Relaxed structures from a DFT study of an O vacancy near the interface of amorphous HfO2 on amorphous SiO2

They can include metastable forms and reference structures, such as a clean host or a free molecule. Learned potentials proposed many of the starting structures, and made any amorphous part.

A reaction's end (H2Hf40O149Si35), relaxed in r2SCAN:
226
Lattice="11 0 0 0 11 0 0 0 24.3671" pbc="T T T"
O 7.024 3.698 0.07
Si 7.985 2.382 0.188
Hf 8.046 7.357 0.166
Hf 3.325 10.773 0.209
O 1.217 3.265 0.561
O 0.814 8.745 0.589
O 7.011 1.268 0.921
Hf 4.341 7.613 0.894
O 9.302 2.807 1.08
Hf 10.603 4.608 1.155
O 6.255 8.018 1.231
O 1.654 0.281 1.256
O 9.042 8.721 1.409
Hf 10.827 10.426 1.402
O 8.728 5.83 1.498
Hf 7.261 10.089 1.481
O 3.995 0.903 1.857
O 3.454 9.29 1.865
O 8.999 0.153 1.981
Hf 2.241 2.108 2.065
O 0.665 5.863 2.28
O 4.163 3.388 2.511
O 3.456 6.714 2.465
Hf 5.657 1.963 2.682
O 0.155 1.365 2.896
O 5.841 10.8 2.923
O 7.379 3.018 2.974
O 0.205 9.143 3.011
Hf 9.238 1.882 3.115
O 9.826 4.118 3.231
Hf 7.916 4.971 3.223
Hf 1.634 7.635 3.204
O 7.546 9.141 3.308
O 1.506 3.445 3.404
Hf 9.34 8.286 3.416
Hf 3.736 10.46 3.49
O 5.995 5.507 3.632
Hf 4.026 5.098 3.668
O 2.546 1.005 3.907
Hf 0.401 4.981 4.33
O 8.36 6.669 4.337
O 8.186 0.594 4.373
O 10.931 7.099 4.398
O 2.765 8.757 4.448
O 5.364 1.693 4.615
O 2.206 5.977 4.578
Hf 6.679 10.105 4.853
Hf 1.13 1.96 4.996
O 10.015 2.312 5.168
O 4.689 10.181 5.214
O 3.895 3.886 5.306
O 9.295 9.093 5.316
O 7.669 4.423 5.447
O 6.158 8.172 5.443
O 4.494 6.288 5.567
O 0.307 0.148 5.713
Hf 6.561 6.223 5.706
O 1.292 3.867 5.818
O 10.2 5.292 6.029
Hf 9.221 0.317 6.085
Hf 4.128 8.367 6.114
Hf 9.855 7.297 6.216
Hf 4.475 2.204 6.326
O 2.451 1.64 6.599
Hf 9.111 3.606 6.582
Hf 2.768 5.153 6.576
O 7.316 10.635 6.7
O 8.073 6.801 7.061
O 0.486 8.021 7.133
O 8.405 1.818 7.161
O 2.791 9.729 7.331
Hf 0.833 10.065 7.272
O 3.157 7.024 7.433
O 4.922 0.564 7.516
O 5.952 2.894 7.561
O 9.81 10.3 7.786
O 3.455 3.69 7.919
O 5.098 8.742 7.877
O 0.013 3.043 7.994
O 1.28 5.482 8.037
O 5.855 5.776 8.046
Hf 6.794 0.98 8.227
Hf 1.851 2.252 8.476
O 8.81 4.24 8.49
O 0.892 0.478 8.712
Hf 1.692 7.385 8.802
Hf 7.815 6.045 8.945
Hf 4.041 10.337 8.919
Hf 5.153 4.004 9.198
Hf 10.834 4.607 9.248
O 9.813 6.484 9.254
Hf 4.922 7.372 9.318
O 3.352 1.272 9.457
O 3.202 8.483 9.645
O 0.447 8.924 9.576
O 6.118 10.447 9.579
O 8.48 1.13 9.668
O 6.955 7.608 9.798
Hf 10.106 10.815 9.762
O 3.792 5.796 9.899
O 6.004 2.199 10.006
O 6.89 4.642 10.18
O 1.425 3.521 10.255
O 1.082 6.244 10.508
Hf 8.006 2.934 10.577
O 9.072 9.266 10.656
O 9.882 3.646 10.891
Hf 10.42 7.671 10.885
O 4.051 3.641 10.963
Hf 7.064 9.362 10.99
O 10.903 0.787 11.248
O 3.901 10.572 11.215
Hf 4.233 1.655 11.342
O 5.135 8.32 11.273
Hf 2.631 5.04 11.399
Hf 0.384 2.538 11.893
O 8.979 6.638 11.903
O 7.349 10.916 12.148
Si 4.178 9.3 12.17
O 2.456 1.921 12.275
O 7.743 2.493 12.437
O 0.365 7.908 12.564
O 5.386 1.527 12.92
Si 6.956 1.197 13.04
O 0.968 4.26 13.027
O 3.451 5.882 12.992
O 7.268 8.23 12.975
O 2.93 8.688 12.993
H 9.706 2.14 13.144
Si 8.397 7.072 13.322
O 5.213 9.749 13.374
H 10.328 1.863 13.545
Si 1.803 1.482 13.78
O 2.063 10.9 13.957
Si 0.071 7.647 14.117
Si 6.148 8.676 14.129
O 7.679 5.905 14.174
O 9.614 4.222 14.308
O 9.464 7.812 14.303
Si 2.324 9.385 14.346
Si 0.213 4.612 14.445
Si 4.297 6.048 14.354
O 5.332 7.317 14.369
O 7.44 0.926 14.564
O 5.056 4.629 14.597
O 0.461 6.184 14.658
O 2.792 2.217 14.846
O 0.968 8.718 14.913
Si 8.366 4.82 15.169
O 7.014 9.39 15.296
O 3.399 9.296 15.555
O 3.461 6.315 15.737
Si 7.625 10.86 15.744
O 7.204 3.847 15.77
O 0.65 3.87 15.811
Si 5.582 3.93 15.968
Si 3.379 2.021 16.33
O 4.935 2.47 16.261
O 9.17 10.903 16.265
O 9.089 5.538 16.421
O 0.268 1.434 16.825
O 3.09 0.53 16.854
O 6.778 0.302 17.039
Si 3.341 9.961 17.026
Si 0.877 2.941 17.109
O 5.039 4.839 17.218
Si 4.207 6.243 17.185
O 2.479 2.925 17.341
O 5.364 7.359 17.4
Si 9.982 0.655 17.462
O 4.732 9.84 17.766
Si 8.939 5.749 18.004
O 2.324 9.132 17.971
O 9.127 1.81 18.245
Si 6.139 10.404 18.201
O 3.116 6.56 18.34
O 7.65 6.598 18.318
O 0.157 3.453 18.473
O 10.232 6.545 18.529
O 7.009 9.081 18.545
Si 6.439 7.563 18.595
O 10.37 10.586 18.618
O 8.715 4.345 18.758
Si 2.587 7.939 19.049
Si 9.68 3.104 19.067
O 5.959 0.304 19.507
O 1.216 7.63 19.78
Si 10.679 7.238 19.909
O 5.855 7.164 20.052
Si 9.878 10.207 20.122
O 3.619 8.441 20.211
O 9.854 8.598 20.244
O 8.402 10.778 20.433
Si 7.005 0.534 20.697
O 9.669 2.876 20.683
O 7.196 2.12 20.817
O 10.483 6.168 21.116
Si 4.69 7.592 21.09
O 10.884 10.895 21.194
Si 8.357 2.874 21.643
O 3.909 6.306 21.688
O 7.818 4.348 22.015
O 6.324 10.981 22.043
O 5.399 8.506 22.249
Si 0.415 0.34 22.648
O 0.983 1.877 22.595
O 5.199 4.254 22.645
O 1.028 7.511 22.649
Si 10.663 6.577 22.677
O 2.589 4.125 22.764
Si 3.867 5.163 22.856
O 8.545 2.06 23.05
Si 6.142 9.73 23.015
O 1.72 10.291 22.957
Si 6.683 4.648 23.148
O 9.42 7.447 23.16
Si 1.977 2.808 23.498
O 6.767 6.177 23.575
Si 1.588 8.692 23.564
O 10.775 5.324 23.706
O 3.19 8.631 23.842
O 7.514 9.338 23.782
O 10.443 0.046 23.875
O 3.117 1.8 24.066
O 3.922 5.937 24.266
O 5.28 10.255 24.305

A reaction's end (H2Hf40O149Si35), relaxed in r2SCAN:
226
Lattice="11 0 0 0 11 0 0 0 24.3671" pbc="T T T"
O 7.022 3.706 0.094
Si 7.982 2.385 0.202
Hf 8.071 7.357 0.172
Hf 3.331 10.778 0.19
O 1.242 3.249 0.549
O 0.79 8.753 0.541
O 7.009 1.263 0.929
Hf 4.369 7.637 0.893
O 9.315 2.814 1.068
Hf 10.639 4.615 1.147
O 1.669 0.276 1.225
O 6.289 8.016 1.272
O 9.051 8.722 1.422
Hf 10.838 10.43 1.374
O 8.773 5.809 1.453
Hf 7.276 10.08 1.498
O 4.006 0.903 1.84
O 3.421 9.272 1.878
O 9.019 0.163 1.974
Hf 2.245 2.098 2.059
O 0.708 5.874 2.27
O 4.2 3.389 2.518
O 3.501 6.726 2.462
Hf 5.677 1.963 2.686
O 0.194 1.389 2.841
O 5.839 10.801 2.92
O 7.405 3.019 2.951
O 0.251 9.162 2.987
Hf 9.284 1.893 3.098
O 9.864 4.134 3.218
Hf 7.944 4.966 3.173
Hf 1.687 7.655 3.196
O 7.6 9.211 3.348
O 1.544 3.451 3.4
Hf 9.388 8.328 3.436
Hf 3.743 10.458 3.489
O 6.035 5.551 3.565
Hf 4.077 5.107 3.659
O 2.569 1.011 3.896
Hf 0.458 5.01 4.316
O 8.384 6.696 4.288
O 8.226 0.632 4.38
O 10.979 7.124 4.397
O 2.784 8.769 4.472
O 5.443 1.688 4.64
O 2.272 5.993 4.571
Hf 6.682 10.193 4.864
Hf 1.187 2.001 5.002
O 10.071 2.326 5.137
O 4.686 10.217 5.225
O 3.976 3.899 5.307
O 9.374 9.1 5.341
O 7.673 4.446 5.372
O 6.197 8.243 5.413
O 0.345 0.174 5.644
O 4.584 6.304 5.575
Hf 6.647 6.303 5.614
O 1.361 3.905 5.81
O 10.231 5.305 5.974
Hf 9.263 0.348 6.092
Hf 4.18 8.383 6.125
Hf 9.894 7.303 6.237
Hf 4.548 2.229 6.356
Hf 9.109 3.629 6.496
O 2.525 1.667 6.58
Hf 2.849 5.165 6.583
O 7.362 10.679 6.711
O 8.083 6.82 7.047
O 0.529 8.034 7.141
O 8.478 1.842 7.192
Hf 0.897 10.073 7.166
O 2.849 9.726 7.327
O 3.215 7.037 7.434
O 4.983 0.594 7.551
O 6.03 2.901 7.626
O 9.884 10.302 7.766
O 0.072 3.036 7.946
O 3.527 3.696 7.935
O 5.156 8.744 7.881
O 1.336 5.527 8
O 5.888 5.771 8.188
Hf 6.871 1.007 8.284
O 8.92 4.399 8.295
Hf 1.885 2.26 8.463
O 0.967 0.465 8.586
Hf 1.74 7.425 8.8
Hf 4.088 10.348 8.92
Hf 7.851 6.026 8.976
Hf 10.851 4.652 9.128
O 9.848 6.553 9.24
Hf 5.256 3.988 9.265
Hf 4.999 7.394 9.345
O 3.356 1.259 9.481
O 0.479 8.94 9.616
O 6.166 10.43 9.577
O 8.532 1.078 9.731
O 3.256 8.497 9.652
Hf 10.218 10.792 9.731
O 7.03 7.64 9.839
O 3.853 5.82 9.948
O 6.019 2.137 10.109
O 1.405 3.564 10.223
O 7.063 4.512 10.179
O 1.117 6.274 10.482
O 9.84 3.771 10.739
O 9.134 9.331 10.751
Hf 8.032 2.747 10.911
Hf 10.439 7.678 10.896
O 0.221 0.827 11.04
O 4.049 3.628 10.976
Hf 7.119 9.428 11.025
O 3.928 10.567 11.223
Hf 2.644 5.059 11.345
O 5.196 8.337 11.298
Hf 4.196 1.652 11.357
Hf 0.197 2.617 11.751
O 8.991 6.656 11.926
O 7.224 0.083 12.139
H 9.442 2.014 12.202
Si 4.219 9.3 12.179
O 2.366 1.917 12.306
O 0.405 7.853 12.583
O 7.285 2.677 12.7
O 3.389 5.872 12.993
O 7.297 8.262 13.028
O 2.958 8.686 12.985
O 5.113 1.404 13.08
O 0.889 4.097 13.068
Si 6.715 1.23 13.176
Si 8.413 7.08 13.348
O 5.225 9.73 13.414
H 0.411 1.703 13.748
Si 1.893 1.396 13.756
O 1.936 10.828 13.962
Si 0.086 7.573 14.124
O 7.695 5.903 14.192
Si 6.14 8.644 14.168
O 9.54 4.096 14.303
Si 4.25 6.034 14.344
O 9.491 7.808 14.327
Si 2.331 9.323 14.348
O 5.319 7.278 14.358
Si 0.13 4.513 14.455
O 7.275 0.871 14.649
O 4.987 4.605 14.592
O 0.398 6.083 14.633
O 2.675 2.181 14.899
O 1.028 8.589 14.945
Si 8.324 4.763 15.166
O 6.967 9.335 15.382
O 3.419 9.327 15.543
O 3.406 6.32 15.72
O 0.58 3.798 15.826
O 7.134 3.839 15.784
Si 7.563 10.818 15.811
Si 5.515 3.919 15.966
O 4.865 2.455 16.256
O 9.128 10.9 16.265
Si 3.318 2.003 16.374
O 9.099 5.433 16.419
O 3.032 0.512 16.882
O 0.234 1.394 16.875
Si 3.321 9.946 17.034
O 6.779 0.269 17.142
Si 0.819 2.909 17.144
O 4.964 4.827 17.21
Si 4.124 6.225 17.18
O 2.425 2.915 17.374
O 5.25 7.364 17.428
Si 9.922 0.636 17.483
O 4.697 9.853 17.796
O 2.301 9.086 17.941
Si 8.883 5.72 17.986
O 7.552 6.548 18.174
O 9.079 1.806 18.258
O 3.017 6.504 18.329
Si 6.104 10.37 18.277
O 0.103 3.45 18.495
O 10.133 6.566 18.535
Si 6.377 7.513 18.584
O 6.951 9.028 18.601
O 10.283 10.553 18.632
O 8.662 4.345 18.796
Si 2.539 7.903 19.035
Si 9.627 3.098 19.086
O 5.904 0.256 19.589
O 1.153 7.65 19.756
Si 10.622 7.238 19.913
O 5.836 7.081 20.05
O 3.603 8.389 20.176
Si 9.826 10.196 20.151
O 9.798 8.588 20.285
O 8.357 10.773 20.486
O 9.632 2.861 20.698
Si 6.964 0.534 20.756
O 7.155 2.123 20.834
O 10.473 6.154 21.112
Si 4.68 7.566 21.077
O 10.865 10.897 21.181
Si 8.324 2.873 21.66
O 3.891 6.303 21.701
O 7.805 4.352 22.035
O 6.298 0.011 22.121
O 5.403 8.513 22.204
Si 0.418 0.344 22.628
O 0.988 1.881 22.57
O 1.045 7.508 22.617
O 5.197 4.263 22.67
Si 10.686 6.567 22.67
O 2.593 4.128 22.766
Si 3.863 5.17 22.876
O 1.721 10.293 22.924
Si 6.14 9.706 23.03
O 8.517 2.054 23.058
Si 6.678 4.659 23.175
O 9.444 7.43 23.168
Si 1.99 2.798 23.48
Si 1.592 8.695 23.535
O 6.761 6.191 23.596
O 10.823 5.315 23.692
O 3.19 8.639 23.834
O 7.523 9.319 23.776
O 10.446 0.064 23.856
O 3.139 1.78 24.013
O 3.923 5.955 24.278
O 5.28 10.172 24.346

A reaction's end (H2Hf40O149Si35), relaxed in r2SCAN:
226
Lattice="11 0 0 0 11 0 0 0 24.3671" pbc="T T T"
O 6.999 3.707 0.105
Si 7.968 2.393 0.205
Hf 8.049 7.351 0.19
Hf 3.328 10.78 0.158
O 1.243 3.239 0.537
O 0.84 8.742 0.593
O 6.991 1.27 0.913
Hf 4.364 7.632 0.861
O 9.307 2.808 1.062
Hf 10.619 4.589 1.134
O 1.664 0.302 1.191
O 6.279 8.033 1.254
O 9.053 8.725 1.397
Hf 10.836 10.455 1.388
O 8.754 5.815 1.476
Hf 7.267 10.092 1.471
O 4 0.909 1.811
O 3.437 9.282 1.822
O 9.001 0.173 1.946
Hf 2.251 2.101 2.054
O 0.706 5.847 2.232
O 3.504 6.725 2.434
O 4.181 3.398 2.488
Hf 5.67 1.971 2.639
O 0.168 1.322 2.855
O 5.839 10.799 2.888
O 7.398 3.024 2.952
O 0.226 9.181 2.982
Hf 9.26 1.885 3.106
Hf 1.653 7.655 3.117
O 9.858 4.116 3.207
Hf 7.95 4.976 3.224
O 7.59 9.197 3.31
O 1.508 3.418 3.386
Hf 9.369 8.323 3.401
Hf 3.745 10.449 3.45
Hf 4.072 5.114 3.649
O 6.039 5.522 3.629
O 2.565 0.997 3.883
Hf 0.454 4.986 4.281
O 8.405 6.699 4.304
O 10.984 7.118 4.334
O 8.227 0.618 4.361
O 2.774 8.751 4.376
O 2.252 5.972 4.535
O 5.42 1.679 4.575
Hf 6.671 10.145 4.836
Hf 1.168 1.945 5.003
O 10.08 2.308 5.131
O 4.676 10.175 5.178
O 3.894 3.88 5.26
O 6.172 8.182 5.349
O 9.376 9.128 5.304
O 7.744 4.453 5.423
O 4.542 6.263 5.58
Hf 6.612 6.274 5.697
O 0.38 0.156 5.82
O 1.312 3.857 5.798
O 10.271 5.318 5.968
Hf 9.291 0.297 6.063
Hf 4.093 8.341 6.056
Hf 9.93 7.323 6.165
Hf 4.531 2.213 6.275
Hf 9.194 3.642 6.537
Hf 2.783 5.141 6.549
O 2.502 1.64 6.596
O 7.377 10.657 6.649
O 8.16 6.867 7.035
O 8.527 1.847 7.131
O 0.475 8.057 7.171
O 3.074 7.026 7.346
O 2.814 9.7 7.306
O 4.991 0.622 7.429
Hf 0.876 10.084 7.428
O 6.019 2.982 7.461
O 5.172 8.669 7.735
O 3.518 3.694 7.918
O 9.814 10.396 7.862
O 1.297 5.455 8.033
O 5.987 5.786 8.012
Hf 6.866 1.081 8.105
O 0.142 3.026 8.056
O 8.978 4.329 8.422
Hf 1.948 2.214 8.452
Hf 1.692 7.368 8.823
O 0.927 0.517 8.877
Hf 7.909 6.066 8.899
Hf 4.269 10.16 8.868
Hf 5.265 4.063 9.109
Hf 10.92 4.614 9.282
O 9.909 6.509 9.31
Hf 5.054 7.44 9.335
O 6.292 10.673 9.424
O 3.462 1.182 9.474
O 3.232 8.394 9.608
O 0.447 8.951 9.586
O 8.551 1.297 9.731
O 7.096 7.626 9.828
Hf 10.045 10.92 9.832
O 6.127 2.258 9.891
O 3.997 5.724 9.87
O 7.04 4.626 10.159
O 1.55 3.473 10.29
O 1.224 6.142 10.51
O 8.971 9.412 10.725
Hf 8.004 2.941 10.786
O 4.202 3.504 10.909
Hf 10.274 7.822 10.855
Hf 6.757 9.373 10.856
Hf 4.576 1.494 11.039
O 9.97 3.552 10.969
O 4.105 10.402 11.22
Hf 2.845 5.019 11.269
O 10.772 0.808 11.472
O 5.119 8.013 11.507
Hf 0.585 2.513 11.814
O 6.569 0.245 11.916
O 8.973 6.644 11.928
O 2.605 1.85 12.249
Si 4.208 9.129 12.228
O 0.348 7.952 12.472
O 7.239 2.589 12.598
O 3.46 5.758 13.002
O 7.289 8.286 13.044
O 2.911 8.601 13.033
Si 6.548 1.232 13.17
O 4.851 1.464 13.314
O 0.843 3.827 13.283
Si 8.402 7.105 13.339
O 5.152 9.654 13.506
Si 3.202 1.362 13.666
H 10.716 1.01 13.778
Si 0.098 7.644 14.019
O 2.514 10.943 13.987
O 7.691 5.925 14.201
Si 6.142 8.584 14.192
H 10.908 1.494 14.317
O 9.507 7.82 14.302
O 9.521 4.115 14.415
Si 4.271 5.974 14.376
O 5.341 7.211 14.417
Si 2.412 9.371 14.376
O 7.228 0.76 14.535
Si 0.111 4.534 14.541
O 0.443 6.117 14.466
O 5.008 4.553 14.692
O 0.973 8.773 14.807
O 2.886 2.31 14.916
Si 8.318 4.843 15.232
O 6.972 9.284 15.41
O 3.398 6.289 15.73
O 3.358 9.208 15.682
Si 7.52 10.785 15.79
O 7.16 3.909 15.902
O 0.576 3.955 15.973
Si 5.542 3.965 16.108
O 9.065 10.971 16.263
O 9.097 5.58 16.436
Si 3.368 2.06 16.456
O 4.929 2.495 16.458
O 3.059 0.534 16.833
O 0.189 1.462 16.869
O 6.658 0.281 17.049
Si 3.271 9.969 17.105
Si 0.807 2.951 17.204
Si 4.121 6.303 17.192
O 4.957 4.902 17.306
O 2.413 2.92 17.425
O 5.281 7.42 17.387
Si 9.88 0.695 17.483
O 4.625 9.871 17.91
Si 8.899 5.798 18.014
O 2.212 9.21 18.056
O 7.577 6.625 18.249
O 9.04 1.86 18.267
O 3.018 6.64 18.326
Si 6.06 10.423 18.265
O 10.172 6.614 18.546
O 0.115 3.44 18.581
Si 6.371 7.581 18.58
O 6.939 9.102 18.587
O 10.25 10.598 18.612
O 8.681 4.4 18.783
Si 9.609 3.137 19.113
Si 2.509 7.991 19.1
O 5.921 0.366 19.538
O 1.149 7.673 19.837
Si 10.612 7.276 19.944
O 5.79 7.145 20.023
Si 9.811 10.233 20.14
O 3.57 8.455 20.247
O 9.773 8.625 20.275
O 8.351 10.829 20.473
Si 6.953 0.58 20.742
O 9.601 2.899 20.718
O 7.124 2.168 20.862
O 10.432 6.174 21.117
Si 4.657 7.588 21.092
O 10.861 10.914 21.165
Si 8.299 2.906 21.684
O 3.882 6.297 21.675
O 7.787 4.385 22.064
O 6.27 10.994 22.069
O 5.411 8.493 22.228
Si 0.401 0.332 22.627
O 0.964 1.869 22.572
O 2.567 4.122 22.735
O 5.174 4.26 22.67
Si 10.65 6.559 22.682
O 1.012 7.492 22.654
Si 3.834 5.165 22.855
O 1.697 10.274 22.921
Si 6.142 9.713 23.015
O 8.504 2.065 23.063
Si 6.644 4.668 23.196
O 9.408 7.423 23.172
Si 1.983 2.788 23.462
O 6.709 6.196 23.63
Si 1.587 8.682 23.552
O 10.775 5.287 23.677
O 10.426 0.03 23.847
O 3.194 8.633 23.794
O 7.523 9.332 23.762
O 3.149 1.774 23.958
O 3.876 5.952 24.254
O 5.281 10.203 24.317

A reaction's end (H2Hf40O149Si35), relaxed in r2SCAN:
226
Lattice="11 0 0 0 11 0 0 0 24.3671" pbc="T T T"
O 7.027 3.711 0.093
Si 7.986 2.39 0.2
Hf 8.075 7.361 0.17
Hf 3.335 10.782 0.188
O 1.246 3.254 0.547
O 0.794 8.758 0.538
O 7.014 1.268 0.926
Hf 4.373 7.642 0.891
O 9.319 2.818 1.066
Hf 10.644 4.619 1.145
O 1.673 0.281 1.223
O 6.293 8.021 1.27
O 9.056 8.727 1.419
Hf 10.842 10.434 1.371
O 8.777 5.814 1.452
Hf 7.28 10.085 1.495
O 4.01 0.907 1.838
O 3.425 9.276 1.877
O 9.023 0.167 1.971
Hf 2.249 2.102 2.057
O 0.712 5.878 2.267
O 4.204 3.394 2.515
O 3.505 6.73 2.46
Hf 5.681 1.967 2.684
O 0.199 1.394 2.839
O 7.409 3.023 2.949
O 5.844 10.805 2.918
O 0.255 9.166 2.984
Hf 9.288 1.898 3.095
O 9.868 4.138 3.216
Hf 7.949 4.97 3.171
Hf 1.691 7.66 3.194
O 7.604 9.215 3.345
O 1.549 3.456 3.397
Hf 9.393 8.332 3.433
Hf 3.748 10.462 3.487
O 6.038 5.554 3.563
Hf 4.081 5.111 3.657
O 2.573 1.015 3.894
Hf 0.461 5.014 4.314
O 8.388 6.7 4.286
O 8.23 0.635 4.378
O 10.983 7.128 4.394
O 2.788 8.774 4.47
O 5.446 1.693 4.638
O 2.275 5.997 4.569
Hf 6.687 10.196 4.862
Hf 1.191 2.005 4.999
O 10.074 2.33 5.135
O 4.691 10.221 5.223
O 3.979 3.903 5.305
O 9.377 9.105 5.338
O 7.678 4.45 5.369
O 6.201 8.246 5.411
O 0.349 0.178 5.64
O 4.588 6.307 5.574
Hf 6.651 6.306 5.612
O 1.364 3.909 5.807
O 10.235 5.31 5.972
Hf 9.266 0.353 6.09
Hf 4.184 8.386 6.123
Hf 9.897 7.308 6.234
Hf 4.551 2.233 6.354
Hf 9.113 3.633 6.494
O 2.528 1.671 6.578
Hf 2.852 5.169 6.581
O 7.365 10.682 6.709
O 8.087 6.824 7.046
O 0.532 8.037 7.139
O 8.481 1.847 7.189
Hf 0.9 10.076 7.162
O 2.852 9.73 7.324
O 3.217 7.041 7.431
O 4.986 0.598 7.548
O 6.033 2.905 7.624
O 9.888 10.306 7.763
O 0.075 3.04 7.944
O 3.53 3.7 7.933
O 5.16 8.748 7.878
O 1.339 5.53 7.999
O 5.892 5.775 8.185
Hf 6.875 1.011 8.282
O 8.923 4.403 8.293
Hf 1.888 2.263 8.461
O 0.97 0.468 8.582
Hf 1.743 7.429 8.798
Hf 4.091 10.352 8.918
Hf 7.854 6.03 8.974
Hf 10.854 4.656 9.127
O 9.851 6.556 9.24
Hf 5.26 3.992 9.262
Hf 5.003 7.398 9.343
O 3.359 1.262 9.479
O 3.26 8.5 9.649
O 0.483 8.944 9.613
O 6.169 10.434 9.575
O 8.536 1.081 9.729
Hf 10.222 10.797 9.727
O 7.034 7.644 9.837
O 3.856 5.824 9.945
O 6.022 2.141 10.107
O 1.407 3.568 10.221
O 7.066 4.516 10.176
O 1.12 6.279 10.482
O 9.842 3.774 10.737
O 9.138 9.336 10.749
Hf 8.034 2.75 10.909
Hf 10.443 7.683 10.895
O 0.226 0.835 11.034
O 4.053 3.632 10.973
Hf 7.122 9.433 11.023
O 3.931 10.57 11.222
Hf 2.647 5.063 11.342
O 5.201 8.341 11.296
Hf 4.199 1.656 11.354
Hf 0.199 2.622 11.75
O 8.997 6.661 11.927
O 7.228 0.089 12.136
H 9.444 2.016 12.201
Si 4.223 9.304 12.177
O 2.369 1.923 12.303
O 0.408 7.864 12.581
O 7.286 2.682 12.697
O 3.394 5.876 12.989
O 7.301 8.267 13.027
O 2.964 8.688 12.984
O 5.115 1.409 13.078
O 0.893 4.103 13.066
Si 6.717 1.235 13.174
Si 8.418 7.087 13.349
O 5.229 9.735 13.412
H 0.418 1.706 13.748
Si 1.899 1.402 13.755
O 1.95 10.833 13.958
Si 0.09 7.582 14.122
O 7.701 5.91 14.194
Si 6.144 8.649 14.167
O 9.545 4.1 14.3
Si 4.254 6.038 14.34
O 9.495 7.817 14.327
Si 2.338 9.328 14.347
O 5.323 7.283 14.356
Si 0.135 4.52 14.452
O 7.277 0.876 14.647
O 4.992 4.61 14.59
O 0.401 6.09 14.627
O 2.679 2.189 14.897
O 1.034 8.597 14.943
Si 8.329 4.767 15.165
O 6.969 9.34 15.381
O 3.425 9.33 15.543
O 3.408 6.324 15.715
O 0.586 3.807 15.824
O 7.138 3.844 15.783
Si 7.566 10.824 15.81
Si 5.519 3.925 15.964
O 4.869 2.461 16.256
O 9.131 10.907 16.262
Si 3.322 2.009 16.373
O 9.107 5.433 16.419
O 3.033 0.517 16.877
O 0.236 1.402 16.873
Si 3.325 9.951 17.032
O 6.782 0.275 17.14
Si 0.822 2.917 17.142
O 4.968 4.835 17.207
Si 4.124 6.231 17.176
O 2.428 2.92 17.373
O 5.247 7.372 17.426
Si 9.925 0.644 17.481
O 4.698 9.863 17.798
O 2.304 9.092 17.938
Si 8.884 5.727 17.983
O 7.551 6.553 18.16
O 9.081 1.815 18.255
O 3.017 6.507 18.324
Si 6.107 10.376 18.276
O 0.105 3.458 18.492
O 10.132 6.576 18.534
Si 6.378 7.518 18.579
O 6.954 9.033 18.598
O 10.285 10.561 18.63
O 8.664 4.354 18.798
Si 2.542 7.907 19.032
Si 9.629 3.106 19.084
O 5.908 0.262 19.589
O 1.156 7.655 19.753
Si 10.624 7.245 19.912
O 5.841 7.084 20.046
Si 9.831 10.203 20.15
O 3.607 8.391 20.172
O 9.802 8.595 20.285
O 8.362 10.78 20.485
O 9.637 2.867 20.695
Si 6.968 0.541 20.756
O 7.158 2.13 20.834
O 10.476 6.16 21.11
Si 4.685 7.57 21.073
O 10.87 10.904 21.178
Si 8.328 2.878 21.658
O 3.897 6.307 21.699
O 7.81 4.358 22.034
O 6.302 0.017 22.121
O 5.408 8.519 22.199
Si 0.423 0.35 22.625
O 0.993 1.886 22.568
O 1.05 7.512 22.614
O 5.202 4.266 22.669
Si 10.691 6.572 22.667
O 2.598 4.133 22.764
Si 3.868 5.174 22.873
O 1.726 10.298 22.921
Si 6.144 9.711 23.027
O 8.522 2.059 23.056
Si 6.683 4.664 23.173
O 9.448 7.435 23.166
Si 1.995 2.803 23.478
Si 1.596 8.7 23.533
O 6.765 6.196 23.594
O 10.827 5.319 23.69
O 3.194 8.644 23.832
O 7.527 9.323 23.774
O 10.45 0.07 23.854
O 3.144 1.785 24.011
O 3.928 5.96 24.276
O 5.283 10.175 24.344
